Relaxed surfaces of TlTaO3 (P21/c)

Miller indices refer to the conventional cell with roughly a = 8.4 Å, b = 8.3 Å, c = 9.6 Å, beta = 97.2°. A slab's termination, or an adsorbate's site, needn't be the most stable one. Unless it was free, the lattice is the bulk crystal's, which may come from another functional.

A (100) slab (48 O, 16 Ta and 16 Tl atoms), relaxed in r2SCAN:
80
Lattice="8.2985 0 0 0 9.5565 0 0 0 31.8669" pbc="T T F"
Tl 5.856 0.388 8.029
Tl 6.592 5.166 8.029
O 4.82 3.614 8.619
O 7.628 8.392 8.619
Tl 0.472 2.437 9.541
Tl 3.677 7.215 9.541
O 2.988 1.501 9.864
O 1.161 6.28 9.864
O 5.776 1.544 10.246
Ta 4.297 2.939 10.206
O 6.672 6.322 10.246
Ta 8.15 7.717 10.206
O 2.701 4.079 10.58
O 1.448 8.857 10.58
O 8.206 4.101 11.336
O 4.241 8.879 11.336
O 5.313 4.142 11.421
O 7.135 8.921 11.421
Ta 2.536 0.527 11.552
Ta 1.613 5.305 11.552
Ta 5.783 0.584 11.979
Ta 6.665 5.362 11.979
O 1.175 1.722 12.139
O 2.975 6.5 12.139
O 4.068 1.76 12.193
O 0.081 6.538 12.193
O 6.867 1.799 12.937
O 5.581 6.577 12.937
Ta 0.141 2.992 13.323
O 1.641 4.283 13.259
Ta 4.008 7.77 13.323
O 2.508 9.061 13.259
O 7.13 4.405 13.678
O 5.318 9.184 13.678
Tl 4.151 3.574 13.892
Tl 8.297 8.352 13.892
O 0.451 2.318 14.984
O 3.698 7.096 14.984
Tl 6.227 1.306 15.796
Tl 6.221 6.084 15.796
Tl 2.072 0.8 16.071
Tl 2.078 5.579 16.071
O 4.601 4.567 16.883
O 7.847 9.345 16.883
Tl 0.001 3.311 17.975
Tl 4.148 8.089 17.975
O 2.981 2.479 18.189
O 1.168 7.258 18.189
Ta 4.29 3.893 18.544
Ta 8.158 8.671 18.544
O 5.79 2.602 18.608
O 6.657 7.38 18.608
O 1.432 0.307 18.93
O 2.717 5.086 18.93
O 4.231 0.346 19.674
O 7.124 0.384 19.727
O 8.217 5.125 19.674
O 5.324 5.163 19.727
Ta 2.515 1.523 19.888
Ta 1.634 6.301 19.888
Ta 5.763 1.58 20.315
Ta 6.685 6.358 20.315
O 1.164 2.742 20.446
O 2.985 7.521 20.446
O 4.057 2.784 20.531
O 0.092 7.562 20.531
O 6.851 2.806 21.287
O 5.597 7.584 21.287
O 2.523 0.563 21.621
O 1.626 5.341 21.621
Ta 0.148 3.946 21.661
Ta 4.001 8.724 21.661
O 5.31 0.605 22.003
O 7.137 5.383 22.003
Tl 4.622 4.448 22.326
Tl 7.826 9.226 22.326
O 0.671 3.271 23.247
O 3.479 8.049 23.247
Tl 2.442 1.719 23.838
Tl 1.707 6.497 23.838

A (100) slab (48 O, 16 Ta and 16 Tl atoms), relaxed in r2SCAN:
80
Lattice="8.2985 0 0 0 9.5565 0 0 0 31.3482" pbc="T T F"
Tl 2.24 3.66 7.747
Tl 1.909 8.438 7.747
O 4.443 2.514 8.247
O 8.005 7.292 8.247
Tl 8.091 1.317 9.327
Tl 4.357 6.095 9.327
O 2.958 0.378 9.605
O 1.191 5.156 9.605
Ta 4.24 1.844 9.888
Ta 8.208 6.622 9.888
O 5.801 0.611 10.02
O 6.647 5.389 10.02
O 2.656 3.008 10.308
O 1.493 7.786 10.308
O 8.158 3.019 11.082
O 5.277 3.146 11.057
O 4.29 7.797 11.082
O 7.171 7.925 11.057
Ta 1.639 4.254 11.359
Ta 2.51 9.032 11.359
Ta 6.659 4.284 11.659
Ta 5.789 9.062 11.659
O 1.135 0.616 11.944
O 4.033 0.674 11.929
O 3.014 5.394 11.944
O 0.116 5.452 11.929
O 6.833 0.731 12.688
O 5.614 5.509 12.688
O 1.619 3.175 13.001
O 2.53 7.953 13.001
Ta 0.078 1.921 13.089
Ta 4.071 6.699 13.089
O 7.085 3.349 13.405
O 5.363 8.127 13.405
Tl 4.179 2.508 13.611
Tl 8.269 7.286 13.611
O 0.369 1.284 14.769
O 3.78 6.062 14.769
Tl 6.227 0.202 15.527
Tl 6.221 4.98 15.527
Tl 2.078 4.576 15.821
Tl 2.072 9.355 15.821
O 4.519 3.495 16.579
O 7.929 8.273 16.579
Tl 0.03 2.27 17.737
Tl 4.119 7.049 17.737
O 2.936 1.429 17.943
O 1.214 6.208 17.943
O 5.768 1.603 18.347
Ta 4.227 2.857 18.259
O 6.679 6.381 18.347
Ta 8.22 7.635 18.259
O 2.684 4.047 18.66
O 1.465 8.825 18.66
O 8.183 4.104 19.419
O 5.285 4.162 19.405
O 4.265 8.883 19.419
O 7.163 8.94 19.405
Ta 2.51 0.494 19.689
Ta 1.639 5.272 19.689
Ta 5.789 0.524 19.989
Ta 6.659 5.302 19.989
O 1.128 1.632 20.291
O 4.009 1.76 20.266
O 3.021 6.41 20.291
O 0.141 6.538 20.266
O 6.805 1.77 21.04
O 5.642 6.548 21.04
O 1.651 4.167 21.328
O 2.498 8.945 21.328
Ta 0.09 2.934 21.46
Ta 4.059 7.713 21.46
O 7.108 4.4 21.743
O 5.34 9.179 21.743
Tl 3.941 3.461 22.021
Tl 0.208 8.24 22.021
O 0.293 2.264 23.101
O 3.856 7.042 23.101
Tl 6.389 1.119 23.602
Tl 6.059 5.897 23.602
